Relaxed structures: P4/nmm LaCuOSe(102) on Pnma Sb2Se3(100)

1 cell of LaCuOSe(102) on 1 of Sb2Se3(100), with [010] along [010]; the film is strained by −1.3% and −2.3% in the plane and +1.7% along its normal. The learned potential PET-MAD placed the film on the substrate, for up to three pairs of terminations. DFT then relaxed up to 6 Å on each side of the interface, with the rest of the substrate held and the rest of the film rigid, and the same atoms of each slab alone.

The interface (14 Cu, 14 La, 14 O, 16 Sb and 38 Se atoms), relaxed in r2SCAN+rVV10:
96
Lattice="3.9915 0 0 0 11.6356 0 0 0 57.6" pbc="T T F"
Se 0.994 2.22 6.645
Sb 2.986 0.526 7.517
Se 2.988 5.281 7.462
Se 0.998 10.084 8.641
Sb 0.992 4.043 8.707
Sb 2.988 7.879 9.624
Se 2.992 1.492 9.895
Se 0.994 6.416 10.726
Sb 0.993 11.212 10.97
Se 2.994 9.385 11.795
Se 0.998 3.567 12.749
Sb 2.994 5.378 13.528
Se 2.994 0.633 13.74
Se 0.998 7.304 14.63
Sb 0.998 1.996 14.91
Sb 2.994 9.64 15.63
Se 2.994 4.331 15.91
Se 0.998 11.002 16.8
Sb 0.998 6.258 17.012
Se 2.994 8.068 17.791
Se 0.998 2.251 18.745
Sb 2.994 0.44 19.525
Se 2.994 5.184 19.737
Se 0.998 10.149 20.626
Sb 0.998 3.822 20.907
Sb 2.994 7.814 21.626
Se 2.994 1.487 21.907
Se 0.998 6.451 22.796
Sb 0.998 11.196 23.008
Se 2.994 9.385 23.788
Se 1.056 3.576 24.714
Sb 3.063 5.459 25.496
Se 3.049 0.647 25.788
Se 1.057 7.271 26.599
Sb 1.051 2.109 26.879
Sb 3.059 9.823 27.611
Se 3.054 4.335 27.86
Sb 1.053 6.212 29.006
Se 1.062 11.037 28.962
Se 3.052 8.017 29.657
O 3.07 0.94 31.36
Se 3.07 4.306 31.656
Cu 3.069 6.638 31.964
La 1.074 1.818 32.11
La 3.07 10.339 32.058
Se 1.073 7.792 32.619
Cu 1.075 5.243 32.92
O 1.074 11.246 32.852
Cu 3.071 4.152 34.18
O 3.07 9.942 34.395
Se 3.071 1.742 34.848
La 3.07 7.667 35.122
La 1.074 10.844 35.241
Se 1.075 5.077 35.412
Cu 1.076 2.663 36.011
O 1.074 8.616 35.982
Cu 3.072 1.429 37.403
O 3.07 7.215 37.433
Se 3.07 10.644 37.925
La 3.072 4.972 38.109
La 1.073 8.127 38.281
Se 1.075 2.449 38.471
Cu 1.076 0.026 38.995
O 1.076 5.88 38.958
Cu 3.072 10.385 40.422
O 3.07 4.534 40.452
Se 3.07 7.964 40.944
La 3.072 2.292 41.129
La 1.073 5.447 41.3
Se 1.075 11.405 41.49
O 1.076 3.2 41.977
Cu 1.076 8.982 42.014
Cu 3.072 7.705 43.441
O 3.07 1.854 43.472
Se 3.07 5.284 43.963
La 3.072 11.248 44.148
La 1.073 2.767 44.319
Se 1.075 8.724 44.51
O 1.076 0.52 44.996
Cu 1.076 6.302 45.033
Cu 3.074 4.996 46.461
O 3.071 10.779 46.477
Se 3.072 2.583 46.968
La 3.071 8.511 47.09
La 1.073 0.066 47.315
Se 1.076 6.003 47.524
O 1.076 9.424 47.962
Cu 1.079 3.585 48.124
Cu 3.074 2.435 49.438
O 3.071 8.077 49.449
La 3.071 5.863 50.205
La 1.074 8.981 50.23
Se 3.071 11.484 50.153
Cu 1.076 1.084 50.412
Se 1.075 3.436 50.603
O 1.078 6.784 50.972

The strained slab of P4/nmm LaCuOSe(102) alone (14 Cu, 14 La, 14 O and 14 Se atoms), relaxed in r2SCAN+rVV10:
56
Lattice="3.9915 0 0 0 11.6356 0 0 0 33.6" pbc="T T F"
O 3.075 0.908 7.004
Se 3.075 4.28 7.381
Cu 3.075 6.616 7.611
La 1.079 1.841 7.776
La 3.075 10.353 7.77
Se 1.079 7.847 7.88
O 1.079 11.263 8.534
Cu 1.08 5.25 8.557
Cu 3.077 4.136 9.854
O 3.075 9.928 10.039
Se 3.075 1.707 10.483
La 3.075 7.637 10.687
La 1.079 10.841 10.906
Se 1.08 5.111 11.049
O 1.079 8.57 11.534
Cu 1.079 2.696 11.571
Cu 3.076 1.408 12.987
O 3.075 7.194 13.017
Se 3.075 10.624 13.509
La 3.076 4.952 13.694
La 1.078 8.107 13.865
Se 1.079 2.428 14.055
O 1.081 5.859 14.542
Cu 1.08 0.006 14.579
O 3.075 4.514 16.037
Cu 3.076 10.364 16.006
Se 3.075 7.944 16.528
La 3.076 2.272 16.713
La 1.078 5.427 16.884
Se 1.079 11.384 17.075
O 1.081 3.179 17.561
Cu 1.08 8.961 17.598
Cu 3.076 7.684 19.026
O 3.075 1.834 19.056
Se 3.075 5.263 19.548
La 3.076 11.227 19.732
La 1.078 2.747 19.903
Se 1.079 8.704 20.094
O 1.081 0.499 20.581
Cu 1.08 6.281 20.617
Cu 3.079 4.975 22.045
O 3.075 10.758 22.061
Se 3.076 2.562 22.552
La 3.075 8.49 22.675
La 1.078 0.045 22.899
Se 1.08 5.982 23.108
O 1.081 9.403 23.546
Cu 1.083 3.564 23.708
Cu 3.078 2.415 25.022
O 3.075 8.056 25.034
Se 3.075 11.464 25.737
La 3.075 5.842 25.789
La 1.078 8.96 25.814
Cu 1.08 1.064 25.996
Se 1.08 3.415 26.187
O 1.083 6.763 26.556
